Relaxed structures from a DFT study of these cases:
- a 2-atom Ru cluster on Ta(110)
- a single Ru adatom on Ta(110)
- a 3-atom Ru cluster on Ta(110)
- a 4-atom Ru cluster on Ta(110)
- a 5-atom Ru cluster on Ta(110)
- a 6-atom Ru cluster on Ta(110)

They can include metastable forms and reference structures, such as a clean host or a free molecule. Learned potentials proposed many of the starting structures, and made any amorphous part.

A slab (RuTa96), relaxed in r2SCAN+rVV10 with the first 48 atoms held:
97
Lattice="11.4114 -8.0691 0 7.6076 10.7588 0 0 0 25.5" pbc="T T F"
Ta 7.608 -5.379 2
Ta 10.46 -5.379 2
Ta 3.804 -2.69 2
Ta 6.657 -2.69 2
Ta 9.51 -2.69 2
Ta 12.362 -2.69 2
Ta 0 0 2
Ta 2.853 0 2
Ta 5.706 0 2
Ta 8.559 0 2
Ta 11.411 0 2
Ta 14.264 0 2
Ta 1.902 2.69 2
Ta 4.755 2.69 2
Ta 7.608 2.69 2
Ta 10.46 2.69 2
Ta 13.313 2.69 2
Ta 16.166 2.69 2
Ta 3.804 5.379 2
Ta 6.657 5.379 2
Ta 9.51 5.379 2
Ta 12.362 5.379 2
Ta 5.706 8.069 2
Ta 8.559 8.069 2
Ta 9.51 -6.724 4.329
Ta 5.706 -4.035 4.329
Ta 8.559 -4.035 4.329
Ta 11.411 -4.035 4.329
Ta 1.902 -1.345 4.329
Ta 4.755 -1.345 4.329
Ta 7.608 -1.345 4.329
Ta 10.46 -1.345 4.329
Ta 13.313 -1.345 4.329
Ta 0.951 1.345 4.329
Ta 3.804 1.345 4.329
Ta 6.657 1.345 4.329
Ta 9.51 1.345 4.329
Ta 12.362 1.345 4.329
Ta 15.215 1.345 4.329
Ta 2.853 4.035 4.329
Ta 5.706 4.035 4.329
Ta 8.559 4.035 4.329
Ta 11.411 4.035 4.329
Ta 14.264 4.035 4.329
Ta 4.755 6.724 4.329
Ta 7.608 6.724 4.329
Ta 10.46 6.724 4.329
Ta 6.657 9.414 4.329
Ta 10.46 -5.38 6.574
Ta 3.807 -2.686 6.647
Ta 12.382 -2.663 6.611
Ta 5.703 -0.004 6.646
Ta 8.557 0.002 6.644
Ta 11.409 0.001 6.644
Ta 14.265 0 6.642
Ta 4.757 2.689 6.644
Ta 7.607 2.689 6.636
Ta 10.463 2.688 6.632
Ta 13.312 2.692 6.644
Ta 16.148 2.663 6.612
Ta 3.806 5.377 6.644
Ta 6.655 5.38 6.632
Ta 9.51 5.38 6.636
Ta 12.361 5.38 6.645
Ta 5.709 8.068 6.644
Ta 8.56 8.067 6.645
Ta 7.609 -5.379 6.662
Ta 6.665 -2.696 6.669
Ta 9.509 -2.691 6.662
Ta 0.001 0.001 6.662
Ta 2.845 0.006 6.669
Ta 1.901 2.689 6.661
Ta 11.431 -4.008 8.839
Ta 17.099 4.008 8.839
Ta 4.755 -1.345 8.892
Ta 7.586 -1.315 8.895
Ta 10.417 -1.308 8.896
Ta 13.315 -1.345 8.873
Ta 16.163 -1.342 8.873
Ta 3.839 1.334 8.895
Ta 12.367 1.341 8.874
Ta 15.215 1.344 8.873
Ta 6.667 1.359 8.87
Ta 9.516 1.352 8.874
Ta 2.903 4.005 8.896
Ta 5.711 4.043 8.874
Ta 8.559 4.034 8.873
Ta 11.407 4.026 8.874
Ta 14.215 4.063 8.895
Ta 7.601 6.716 8.874
Ta 10.451 6.71 8.87
Ta 13.278 6.735 8.896
Ta 6.702 9.377 8.895
Ta 9.532 9.384 8.896
Ta 12.354 -6.719 8.98
Ta 8.566 -4.04 8.978
Ru 10.461 -5.379 10.562

A slab (RuTa96), relaxed in RPBE with the first 48 atoms held:
97
Lattice="11.5673 -8.1793 0 7.7115 10.9058 0 0 0 25.8483" pbc="T T F"
Ta 7.712 -5.453 2.027
Ta 10.603 -5.452 2.027
Ta 3.856 -2.727 2.027
Ta 6.748 -2.727 2.027
Ta 9.64 -2.727 2.027
Ta 12.531 -2.727 2.027
Ta 0 0 2.027
Ta 2.892 0 2.027
Ta 5.784 0 2.027
Ta 8.676 0 2.027
Ta 11.567 0 2.027
Ta 14.459 0 2.027
Ta 1.928 2.727 2.027
Ta 4.82 2.727 2.027
Ta 7.712 2.727 2.027
Ta 10.603 2.727 2.027
Ta 13.495 2.727 2.027
Ta 16.387 2.727 2.027
Ta 3.856 5.452 2.027
Ta 6.748 5.452 2.027
Ta 9.64 5.452 2.027
Ta 12.531 5.452 2.027
Ta 5.784 8.179 2.027
Ta 8.676 8.179 2.027
Ta 9.64 -6.816 4.388
Ta 5.784 -4.09 4.388
Ta 8.676 -4.09 4.388
Ta 11.567 -4.09 4.388
Ta 1.928 -1.363 4.388
Ta 4.82 -1.363 4.388
Ta 7.712 -1.363 4.388
Ta 10.603 -1.363 4.388
Ta 13.495 -1.363 4.388
Ta 0.964 1.363 4.388
Ta 3.856 1.363 4.388
Ta 6.748 1.363 4.388
Ta 9.64 1.363 4.388
Ta 12.531 1.363 4.388
Ta 15.423 1.363 4.388
Ta 2.892 4.09 4.388
Ta 5.784 4.09 4.388
Ta 8.676 4.09 4.388
Ta 11.567 4.09 4.388
Ta 14.459 4.09 4.388
Ta 4.82 6.816 4.388
Ta 7.712 6.816 4.388
Ta 10.603 6.816 4.388
Ta 6.748 9.542 4.388
Ta 10.604 -5.453 6.67
Ta 3.859 -2.722 6.74
Ta 12.551 -2.699 6.702
Ta 5.78 -0.004 6.74
Ta 8.674 0.001 6.737
Ta 11.564 0.003 6.737
Ta 14.459 0 6.732
Ta 4.821 2.725 6.737
Ta 7.711 2.726 6.731
Ta 10.604 2.726 6.727
Ta 13.492 2.729 6.737
Ta 16.367 2.699 6.702
Ta 3.859 5.451 6.737
Ta 6.747 5.453 6.727
Ta 9.64 5.454 6.731
Ta 12.53 5.454 6.738
Ta 5.787 8.177 6.737
Ta 8.677 8.178 6.737
Ta 11.567 -8.176 6.756
Ta 7.714 -5.452 6.756
Ta 13.492 -5.453 6.755
Ta 6.756 -2.732 6.761
Ta 9.64 -2.729 6.756
Ta 2.884 0.006 6.761
Ta 11.587 -4.061 8.966
Ta 4.82 -1.363 9.006
Ta 13.497 -1.36 8.982
Ta 16.385 -1.362 8.987
Ta 7.692 -1.343 9.008
Ta 10.561 -1.325 9.002
Ta 3.882 1.352 9.008
Ta 6.754 1.373 8.983
Ta 9.643 1.371 8.988
Ta 12.533 1.362 8.986
Ta 15.421 1.36 8.982
Ta 2.941 4.062 9.002
Ta 5.789 4.096 8.988
Ta 8.675 4.09 8.987
Ta 11.562 4.084 8.988
Ta 14.409 4.117 9.003
Ta 17.33 4.061 8.966
Ta 7.707 6.809 8.988
Ta 10.597 6.807 8.984
Ta 13.469 6.828 9.008
Ta 6.79 9.505 9.003
Ta 9.659 9.522 9.008
Ta 12.514 -6.804 9.096
Ta 8.693 -4.102 9.096
Ru 10.603 -5.454 10.713

A slab (RuTa96), relaxed in PBEsol with the first 48 atoms held:
97
Lattice="11.3674 -8.038 0 7.5783 10.7173 0 0 0 25.4016" pbc="T T F"
Ta 7.579 -5.358 1.992
Ta 10.42 -5.358 1.992
Ta 3.789 -2.68 1.992
Ta 6.631 -2.68 1.992
Ta 9.473 -2.68 1.992
Ta 12.314 -2.68 1.992
Ta 0 0 1.992
Ta 2.842 0 1.992
Ta 5.684 0 1.992
Ta 8.526 0 1.992
Ta 11.367 0 1.992
Ta 14.209 0 1.992
Ta 1.895 2.68 1.992
Ta 4.737 2.68 1.992
Ta 7.579 2.68 1.992
Ta 10.42 2.68 1.992
Ta 13.262 2.68 1.992
Ta 16.104 2.68 1.992
Ta 3.789 5.358 1.992
Ta 6.631 5.358 1.992
Ta 9.473 5.358 1.992
Ta 12.314 5.358 1.992
Ta 5.684 8.038 1.992
Ta 8.526 8.038 1.992
Ta 9.473 -6.698 4.312
Ta 5.684 -4.019 4.312
Ta 8.526 -4.019 4.312
Ta 11.367 -4.019 4.312
Ta 1.895 -1.34 4.312
Ta 4.737 -1.34 4.312
Ta 7.579 -1.34 4.312
Ta 10.42 -1.34 4.312
Ta 13.262 -1.34 4.312
Ta 0.947 1.34 4.312
Ta 3.789 1.34 4.312
Ta 6.631 1.34 4.312
Ta 9.473 1.34 4.312
Ta 12.314 1.34 4.312
Ta 15.156 1.34 4.312
Ta 2.842 4.019 4.312
Ta 5.684 4.019 4.312
Ta 8.526 4.019 4.312
Ta 11.367 4.019 4.312
Ta 14.209 4.019 4.312
Ta 4.737 6.698 4.312
Ta 7.579 6.698 4.312
Ta 10.42 6.698 4.312
Ta 6.631 9.378 4.312
Ta 7.579 -5.355 6.636
Ta 10.42 -5.359 6.553
Ta 3.793 -2.674 6.621
Ta 6.639 -2.685 6.645
Ta 9.469 -2.682 6.636
Ta 12.333 -2.652 6.587
Ta 0.003 0.003 6.636
Ta 2.833 0.006 6.645
Ta 5.68 -0.005 6.621
Ta 8.523 0.002 6.618
Ta 11.363 0.001 6.617
Ta 14.209 0 6.612
Ta 1.893 2.675 6.636
Ta 4.739 2.678 6.618
Ta 7.578 2.679 6.613
Ta 10.421 2.679 6.608
Ta 13.259 2.683 6.617
Ta 16.085 2.653 6.587
Ta 3.791 5.356 6.617
Ta 6.63 5.359 6.608
Ta 9.473 5.36 6.613
Ta 12.312 5.36 6.618
Ta 5.688 8.037 6.617
Ta 8.528 8.036 6.618
Ta 11.39 -3.986 8.807
Ta 13.266 -1.334 8.834
Ta 16.102 -1.338 8.833
Ta 6.636 1.346 8.834
Ta 9.476 1.347 8.838
Ta 12.316 1.339 8.832
Ta 15.153 1.335 8.834
Ta 5.69 4.025 8.838
Ta 8.525 4.019 8.838
Ta 11.361 4.014 8.838
Ta 17.027 3.986 8.807
Ta 7.575 6.691 8.838
Ta 10.415 6.692 8.834
Ta 12.302 -6.69 8.943
Ta 8.537 -4.027 8.944
Ta 4.736 -1.339 8.855
Ta 7.558 -1.316 8.859
Ta 10.378 -1.301 8.851
Ta 3.818 1.329 8.859
Ta 2.891 3.992 8.851
Ta 14.159 4.047 8.852
Ta 13.233 6.709 8.859
Ta 6.673 9.34 8.852
Ta 9.492 9.354 8.859
Ru 10.42 -5.359 10.522

A slab (Ru2Ta96), relaxed in r2SCAN+rVV10 with the first 48 atoms held:
98
Lattice="11.4114 -8.0691 0 7.6076 10.7588 0 0 0 25.5" pbc="T T F"
Ta 7.608 -5.379 2
Ta 10.46 -5.379 2
Ta 3.804 -2.69 2
Ta 6.657 -2.69 2
Ta 9.51 -2.69 2
Ta 12.362 -2.69 2
Ta 0 0 2
Ta 2.853 0 2
Ta 5.706 0 2
Ta 8.559 0 2
Ta 11.411 0 2
Ta 14.264 0 2
Ta 1.902 2.69 2
Ta 4.755 2.69 2
Ta 7.608 2.69 2
Ta 10.46 2.69 2
Ta 13.313 2.69 2
Ta 16.166 2.69 2
Ta 3.804 5.379 2
Ta 6.657 5.379 2
Ta 9.51 5.379 2
Ta 12.362 5.379 2
Ta 5.706 8.069 2
Ta 8.559 8.069 2
Ta 9.51 -6.724 4.329
Ta 5.706 -4.035 4.329
Ta 8.559 -4.035 4.329
Ta 11.411 -4.035 4.329
Ta 1.902 -1.345 4.329
Ta 4.755 -1.345 4.329
Ta 7.608 -1.345 4.329
Ta 10.46 -1.345 4.329
Ta 13.313 -1.345 4.329
Ta 0.951 1.345 4.329
Ta 3.804 1.345 4.329
Ta 6.657 1.345 4.329
Ta 9.51 1.345 4.329
Ta 12.362 1.345 4.329
Ta 15.215 1.345 4.329
Ta 2.853 4.035 4.329
Ta 5.706 4.035 4.329
Ta 8.559 4.035 4.329
Ta 11.411 4.035 4.329
Ta 14.264 4.035 4.329
Ta 4.755 6.724 4.329
Ta 7.608 6.724 4.329
Ta 10.46 6.724 4.329
Ta 6.657 9.414 4.329
Ta 10.46 -5.378 6.585
Ta 9.53 -2.665 6.64
Ta 12.388 -2.66 6.604
Ta 8.552 -0.001 6.645
Ta 11.409 0.002 6.641
Ta 14.267 -0.002 6.641
Ta 4.759 2.687 6.644
Ta 7.61 2.688 6.627
Ta 10.46 2.696 6.636
Ta 13.287 2.66 6.605
Ta 16.145 2.665 6.64
Ta 3.805 5.373 6.636
Ta 6.655 5.382 6.628
Ta 9.505 5.382 6.644
Ta 15.216 5.377 6.585
Ta 5.713 8.071 6.645
Ta 11.406 -8.059 6.678
Ta 3.814 -2.692 6.681
Ta 6.662 -2.7 6.679
Ta 2.843 0.002 6.681
Ta 5.7 -0.002 6.651
Ta 1.901 2.687 6.656
Ta 12.363 5.382 6.657
Ta 8.565 8.071 6.651
Ta 11.45 -3.997 8.839
Ta 14.226 3.998 8.839
Ta 8.577 -4.03 8.919
Ta 4.735 -1.311 8.922
Ta 7.553 -1.318 8.901
Ta 10.435 -1.3 8.905
Ta 13.312 -1.341 8.872
Ta 3.851 1.342 8.905
Ta 12.364 1.341 8.872
Ta 15.24 1.3 8.905
Ta 6.676 1.362 8.868
Ta 9.514 1.355 8.872
Ta 2.906 3.994 8.897
Ta 8.556 4.016 8.88
Ta 17.099 4.03 8.918
Ta 5.709 4.053 8.88
Ta 11.359 4.076 8.897
Ta 4.751 6.714 8.872
Ta 7.589 6.707 8.868
Ta 10.413 6.727 8.906
Ta 6.712 9.388 8.901
Ta 9.529 9.381 8.922
Ta 0.963 1.353 9.004
Ta 13.301 6.717 9.004
Ru 10.62 -5.422 10.606
Ru 15.052 5.425 10.607

A slab (Ru2Ta96), relaxed in RPBE with the first 48 atoms held:
98
Lattice="11.5673 -8.1793 0 7.7115 10.9058 0 0 0 25.8483" pbc="T T F"
Ta 7.712 -5.453 2.027
Ta 10.603 -5.452 2.027
Ta 3.856 -2.727 2.027
Ta 6.748 -2.727 2.027
Ta 9.64 -2.727 2.027
Ta 12.531 -2.727 2.027
Ta 0 0 2.027
Ta 2.892 0 2.027
Ta 5.784 0 2.027
Ta 8.676 0 2.027
Ta 11.567 0 2.027
Ta 14.459 0 2.027
Ta 1.928 2.727 2.027
Ta 4.82 2.727 2.027
Ta 7.712 2.727 2.027
Ta 10.603 2.727 2.027
Ta 13.495 2.727 2.027
Ta 16.387 2.727 2.027
Ta 3.856 5.452 2.027
Ta 6.748 5.452 2.027
Ta 9.64 5.452 2.027
Ta 12.531 5.452 2.027
Ta 5.784 8.179 2.027
Ta 8.676 8.179 2.027
Ta 9.64 -6.816 4.388
Ta 5.784 -4.09 4.388
Ta 8.676 -4.09 4.388
Ta 11.567 -4.09 4.388
Ta 1.928 -1.363 4.388
Ta 4.82 -1.363 4.388
Ta 7.712 -1.363 4.388
Ta 10.603 -1.363 4.388
Ta 13.495 -1.363 4.388
Ta 0.964 1.363 4.388
Ta 3.856 1.363 4.388
Ta 6.748 1.363 4.388
Ta 9.64 1.363 4.388
Ta 12.531 1.363 4.388
Ta 15.423 1.363 4.388
Ta 2.892 4.09 4.388
Ta 5.784 4.09 4.388
Ta 8.676 4.09 4.388
Ta 11.567 4.09 4.388
Ta 14.459 4.09 4.388
Ta 4.82 6.816 4.388
Ta 7.712 6.816 4.388
Ta 10.603 6.816 4.388
Ta 6.748 9.542 4.388
Ta 10.602 -5.449 6.681
Ta 9.661 -2.702 6.73
Ta 12.557 -2.697 6.697
Ta 5.779 -0.002 6.744
Ta 8.669 -0.002 6.737
Ta 11.565 0.003 6.732
Ta 14.462 -0.004 6.732
Ta 4.824 2.724 6.737
Ta 7.713 2.724 6.721
Ta 10.601 2.733 6.729
Ta 13.469 2.697 6.697
Ta 16.365 2.702 6.73
Ta 3.858 5.447 6.729
Ta 15.425 5.449 6.68
Ta 6.746 5.455 6.721
Ta 9.635 5.455 6.737
Ta 5.79 8.181 6.737
Ta 8.68 8.181 6.744
Ta 11.561 -8.168 6.77
Ta 3.865 -2.728 6.774
Ta 6.754 -2.738 6.77
Ta 2.882 0.002 6.773
Ta 1.925 2.724 6.751
Ta 12.534 5.456 6.751
Ta 8.699 -4.087 9.043
Ta 11.607 -4.056 8.964
Ta 13.492 -1.358 8.983
Ta 4.803 -1.333 9.032
Ta 7.662 -1.341 9.009
Ta 10.582 -1.322 9.01
Ta 15.444 1.321 9.01
Ta 3.898 1.359 9.014
Ta 6.765 1.377 8.983
Ta 9.64 1.374 8.985
Ta 12.534 1.358 8.983
Ta 2.945 4.049 9.006
Ta 5.787 4.107 8.993
Ta 8.672 4.072 8.993
Ta 11.514 4.13 9.006
Ta 14.419 4.055 8.963
Ta 17.328 4.087 9.043
Ta 4.819 6.805 8.985
Ta 7.695 6.802 8.983
Ta 10.561 6.82 9.015
Ta 6.797 9.522 9.009
Ta 9.656 9.512 9.032
Ta 12.533 -6.808 9.123
Ta 13.493 6.807 9.123
Ru 10.787 -5.514 10.758
Ru 15.238 5.515 10.758

A slab (Ru2Ta96), relaxed in PBEsol with the first 48 atoms held:
98
Lattice="11.3674 -8.038 0 7.5783 10.7173 0 0 0 25.4016" pbc="T T F"
Ta 7.579 -5.358 1.992
Ta 10.42 -5.358 1.992
Ta 3.789 -2.68 1.992
Ta 6.631 -2.68 1.992
Ta 9.473 -2.68 1.992
Ta 12.314 -2.68 1.992
Ta 0 0 1.992
Ta 2.842 0 1.992
Ta 5.684 0 1.992
Ta 8.526 0 1.992
Ta 11.367 0 1.992
Ta 14.209 0 1.992
Ta 1.895 2.68 1.992
Ta 4.737 2.68 1.992
Ta 7.579 2.68 1.992
Ta 10.42 2.68 1.992
Ta 13.262 2.68 1.992
Ta 16.104 2.68 1.992
Ta 3.789 5.358 1.992
Ta 6.631 5.358 1.992
Ta 9.473 5.358 1.992
Ta 12.314 5.358 1.992
Ta 5.684 8.038 1.992
Ta 8.526 8.038 1.992
Ta 9.473 -6.698 4.312
Ta 5.684 -4.019 4.312
Ta 8.526 -4.019 4.312
Ta 11.367 -4.019 4.312
Ta 1.895 -1.34 4.312
Ta 4.737 -1.34 4.312
Ta 7.579 -1.34 4.312
Ta 10.42 -1.34 4.312
Ta 13.262 -1.34 4.312
Ta 0.947 1.34 4.312
Ta 3.789 1.34 4.312
Ta 6.631 1.34 4.312
Ta 9.473 1.34 4.312
Ta 12.314 1.34 4.312
Ta 15.156 1.34 4.312
Ta 2.842 4.019 4.312
Ta 5.684 4.019 4.312
Ta 8.526 4.019 4.312
Ta 11.367 4.019 4.312
Ta 14.209 4.019 4.312
Ta 4.737 6.698 4.312
Ta 7.579 6.698 4.312
Ta 10.42 6.698 4.312
Ta 6.631 9.378 4.312
Ta 10.42 -5.356 6.563
Ta 9.492 -2.653 6.611
Ta 12.339 -2.653 6.584
Ta 5.678 -0.002 6.624
Ta 8.518 -0.001 6.617
Ta 11.365 0.003 6.613
Ta 14.212 -0.003 6.613
Ta 1.893 2.672 6.631
Ta 4.741 2.677 6.618
Ta 7.579 2.678 6.603
Ta 10.419 2.687 6.61
Ta 13.237 2.652 6.584
Ta 16.085 2.653 6.611
Ta 3.791 5.351 6.61
Ta 6.63 5.361 6.603
Ta 9.469 5.361 6.618
Ta 12.316 5.365 6.632
Ta 15.157 5.356 6.562
Ta 5.691 8.039 6.617
Ta 8.532 8.04 6.624
Ta 11.365 -8.028 6.655
Ta 3.8 -2.68 6.656
Ta 6.634 -2.69 6.655
Ta 2.832 0.001 6.656
Ta 11.405 -3.987 8.811
Ta 13.264 -1.332 8.835
Ta 9.472 1.35 8.831
Ta 12.313 1.333 8.835
Ta 6.64 1.354 8.834
Ta 5.688 4.034 8.843
Ta 8.521 4.004 8.843
Ta 14.172 3.985 8.81
Ta 4.737 6.688 8.831
Ta 7.569 6.684 8.834
Ta 8.546 -4.002 8.878
Ta 4.72 -1.314 8.882
Ta 7.527 -1.307 8.861
Ta 10.399 -1.298 8.858
Ta 3.826 1.333 8.866
Ta 15.177 1.298 8.858
Ta 2.891 3.979 8.855
Ta 17.032 4.003 8.878
Ta 11.318 4.059 8.855
Ta 10.384 6.705 8.866
Ta 6.683 9.346 8.862
Ta 9.49 9.352 8.882
Ta 0.953 1.35 8.972
Ta 13.257 6.687 8.972
Ru 10.533 -5.393 10.572
Ru 15.047 5.39 10.57

A slab (Ru3Ta96), relaxed in r2SCAN+rVV10 with the first 48 atoms held:
99
Lattice="11.4114 -8.0691 0 7.6076 10.7588 0 0 0 25.5" pbc="T T F"
Ta 7.608 -5.379 2
Ta 10.46 -5.379 2
Ta 3.804 -2.69 2
Ta 6.657 -2.69 2
Ta 9.51 -2.69 2
Ta 12.362 -2.69 2
Ta 0 0 2
Ta 2.853 0 2
Ta 5.706 0 2
Ta 8.559 0 2
Ta 11.411 0 2
Ta 14.264 0 2
Ta 1.902 2.69 2
Ta 4.755 2.69 2
Ta 7.608 2.69 2
Ta 10.46 2.69 2
Ta 13.313 2.69 2
Ta 16.166 2.69 2
Ta 3.804 5.379 2
Ta 6.657 5.379 2
Ta 9.51 5.379 2
Ta 12.362 5.379 2
Ta 5.706 8.069 2
Ta 8.559 8.069 2
Ta 9.51 -6.724 4.329
Ta 5.706 -4.035 4.329
Ta 8.559 -4.035 4.329
Ta 11.411 -4.035 4.329
Ta 1.902 -1.345 4.329
Ta 4.755 -1.345 4.329
Ta 7.608 -1.345 4.329
Ta 10.46 -1.345 4.329
Ta 13.313 -1.345 4.329
Ta 0.951 1.345 4.329
Ta 3.804 1.345 4.329
Ta 6.657 1.345 4.329
Ta 9.51 1.345 4.329
Ta 12.362 1.345 4.329
Ta 15.215 1.345 4.329
Ta 2.853 4.035 4.329
Ta 5.706 4.035 4.329
Ta 8.559 4.035 4.329
Ta 11.411 4.035 4.329
Ta 14.264 4.035 4.329
Ta 4.755 6.724 4.329
Ta 7.608 6.724 4.329
Ta 10.46 6.724 4.329
Ta 6.657 9.414 4.329
Ta 7.606 -5.375 6.585
Ta 10.46 -5.379 6.591
Ta 12.391 -2.667 6.639
Ta 8.55 -0.002 6.649
Ta 11.407 -0.001 6.644
Ta 14.264 0.001 6.643
Ta 1.903 2.686 6.586
Ta 7.614 2.685 6.634
Ta 10.463 2.694 6.634
Ta 13.29 2.664 6.609
Ta 16.137 2.667 6.639
Ta 3.826 5.407 6.609
Ta 6.654 5.376 6.634
Ta 9.502 5.385 6.634
Ta 5.71 8.071 6.645
Ta 8.567 8.072 6.649
Ta 3.813 -2.695 6.679
Ta 6.659 -2.69 6.687
Ta 9.535 -2.67 6.655
Ta 2.851 0.001 6.688
Ta 5.696 0.006 6.679
Ta 4.757 2.687 6.651
Ta 18.993 2.67 6.655
Ta 12.359 5.383 6.651
Ta 8.533 -4.017 8.917
Ta 11.416 -4.014 8.922
Ta 4.754 -1.344 8.943
Ta 7.553 -1.302 8.923
Ta 10.413 -1.296 8.919
Ta 13.291 -1.303 8.91
Ta 0.973 1.329 8.919
Ta 12.359 1.348 8.879
Ta 15.237 1.305 8.911
Ta 6.698 1.351 8.9
Ta 9.526 1.365 8.87
Ta 5.743 4.007 8.9
Ta 8.558 4.035 8.881
Ta 14.246 4.019 8.858
Ta 17.11 4.014 8.921
Ta 2.869 4.052 8.86
Ta 11.374 4.063 8.901
Ta 4.757 6.723 8.88
Ta 7.59 6.705 8.87
Ta 10.416 6.719 8.9
Ta 6.703 9.367 8.92
Ta 9.563 9.373 8.923
Ta 3.834 1.363 8.991
Ta 13.282 6.707 8.993
Ru 1.952 2.696 10.645
Ru 15.161 5.378 10.645
Ru 10.455 -5.378 10.662

A slab (Ru3Ta96), relaxed in r2SCAN+rVV10 with the first 48 atoms held:
99
Lattice="11.4114 -8.0691 0 7.6076 10.7588 0 0 0 25.5" pbc="T T F"
Ta 7.608 -5.379 2
Ta 10.46 -5.379 2
Ta 3.804 -2.69 2
Ta 6.657 -2.69 2
Ta 9.51 -2.69 2
Ta 12.362 -2.69 2
Ta 0 0 2
Ta 2.853 0 2
Ta 5.706 0 2
Ta 8.559 0 2
Ta 11.411 0 2
Ta 14.264 0 2
Ta 1.902 2.69 2
Ta 4.755 2.69 2
Ta 7.608 2.69 2
Ta 10.46 2.69 2
Ta 13.313 2.69 2
Ta 16.166 2.69 2
Ta 3.804 5.379 2
Ta 6.657 5.379 2
Ta 9.51 5.379 2
Ta 12.362 5.379 2
Ta 5.706 8.069 2
Ta 8.559 8.069 2
Ta 9.51 -6.724 4.329
Ta 5.706 -4.035 4.329
Ta 8.559 -4.035 4.329
Ta 11.411 -4.035 4.329
Ta 1.902 -1.345 4.329
Ta 4.755 -1.345 4.329
Ta 7.608 -1.345 4.329
Ta 10.46 -1.345 4.329
Ta 13.313 -1.345 4.329
Ta 0.951 1.345 4.329
Ta 3.804 1.345 4.329
Ta 6.657 1.345 4.329
Ta 9.51 1.345 4.329
Ta 12.362 1.345 4.329
Ta 15.215 1.345 4.329
Ta 2.853 4.035 4.329
Ta 5.706 4.035 4.329
Ta 8.559 4.035 4.329
Ta 11.411 4.035 4.329
Ta 14.264 4.035 4.329
Ta 4.755 6.724 4.329
Ta 7.608 6.724 4.329
Ta 10.46 6.724 4.329
Ta 6.657 9.414 4.329
Ta 7.612 -5.373 6.633
Ta 10.464 -5.376 6.639
Ta 6.658 -2.684 6.639
Ta 9.491 -2.716 6.61
Ta 12.344 -2.714 6.63
Ta 2.853 0 6.621
Ta 5.703 0.009 6.645
Ta 8.543 -0.026 6.63
Ta 11.409 -0.003 6.606
Ta 14.259 0.002 6.598
Ta 1.911 2.69 6.645
Ta 10.464 2.687 6.597
Ta 16.189 2.717 6.614
Ta 12.38 5.409 6.614
Ta 11.406 8.065 6.635
Ta 7.605 10.753 6.635
Ta 15.214 -2.68 6.681
Ta 4.756 2.692 6.657
Ta 7.616 2.692 6.681
Ta 13.331 2.715 6.666
Ta 6.655 5.379 6.71
Ta 9.501 5.375 6.66
Ta 5.704 8.061 6.659
Ta 8.558 8.068 6.653
Ta 9.52 -6.714 8.879
Ta 12.343 -6.731 8.878
Ta 11.45 -4.07 8.911
Ta 5.711 -4.02 8.879
Ta 8.56 -4.033 8.874
Ta 4.754 -1.365 8.877
Ta 10.434 -1.381 8.887
Ta 13.3 -1.38 8.91
Ta 1.919 -1.319 8.883
Ta 7.56 -1.32 8.911
Ta 3.781 1.314 8.87
Ta 9.479 1.323 8.908
Ta 6.599 1.38 8.907
Ta 15.244 1.369 8.857
Ta 2.903 3.991 8.905
Ta 5.695 4.02 8.949
Ta 11.424 4.068 8.857
Ta 14.302 4.089 8.925
Ta 7.621 6.744 8.943
Ta 10.418 6.755 8.893
Ta 6.701 9.386 8.892
Ta 16.171 -1.33 9.017
Ta 12.366 1.349 9.007
Ta 8.569 4.046 9.017
Ru 14.349 -0.044 10.624
Ru 10.386 2.755 10.624
Ru 11.374 -0.047 10.699
